Relaxed structures: F-43m GaP(110) on R-3 CaSnO3(01-12)

3 cells of GaP(110) on 2 of CaSnO3(01-12), with [001] along [2-1-10]; the film is strained by +4.0% and +1.3% in the plane and −0.9% along its normal. The learned potential PET-MAD placed the film on the substrate, for up to three pairs of terminations. DFT then relaxed up to 6 Å on each side of the interface, with the rest of the substrate held and the rest of the film rigid, and the same atoms of each slab alone.

The strained slab of F-43m GaP(110) alone (30 Ga and 30 P atoms), relaxed in r2SCAN+rVV10:
60
Lattice="5.5036 0 0 0 11.9917 0 0 0 30.72" pbc="T T F"
P 3.772 1.772 6.63
P 3.772 5.769 6.629
P 3.772 9.766 6.631
Ga 2.665 3.77 7.204
Ga 2.664 7.768 7.206
Ga 2.665 11.765 7.205
Ga 5.043 1.773 8.635
Ga 5.042 5.768 8.636
Ga 5.043 9.768 8.636
P 0.876 3.771 8.701
P 0.873 7.766 8.703
P 0.876 11.766 8.703
P 3.656 1.77 10.591
Ga 2.303 3.77 10.618
P 3.657 5.767 10.592
Ga 2.303 7.765 10.619
P 3.657 9.763 10.591
Ga 2.304 11.762 10.619
Ga 5.042 1.764 12.503
P 0.884 3.763 12.503
Ga 5.042 5.761 12.503
P 0.884 7.76 12.503
Ga 5.042 9.759 12.503
P 0.884 11.757 12.503
P 3.635 1.764 14.407
Ga 2.291 3.763 14.407
P 3.635 5.762 14.407
Ga 2.291 7.76 14.407
P 3.635 9.759 14.407
Ga 2.291 11.757 14.407
Ga 5.042 1.764 16.311
P 0.884 3.763 16.311
Ga 5.042 5.761 16.311
P 0.884 7.76 16.311
Ga 5.042 9.759 16.311
P 0.884 11.757 16.311
P 3.635 1.764 18.215
Ga 2.291 3.763 18.215
P 3.635 5.762 18.215
Ga 2.291 7.76 18.215
P 3.635 9.759 18.215
Ga 2.291 11.757 18.215
Ga 5.055 1.765 20.098
P 0.905 3.764 20.128
Ga 5.055 5.762 20.098
P 0.905 7.761 20.128
Ga 5.055 9.759 20.098
P 0.905 11.758 20.128
P 3.632 1.763 22.018
P 3.632 5.76 22.018
P 3.632 9.758 22.018
Ga 2.292 3.762 22.08
Ga 2.292 7.759 22.08
Ga 2.292 11.756 22.08
Ga 5.422 1.761 23.518
Ga 5.422 5.758 23.518
Ga 5.422 9.755 23.518
P 1.029 3.758 24.091
P 1.029 7.756 24.091
P 1.029 11.753 24.091
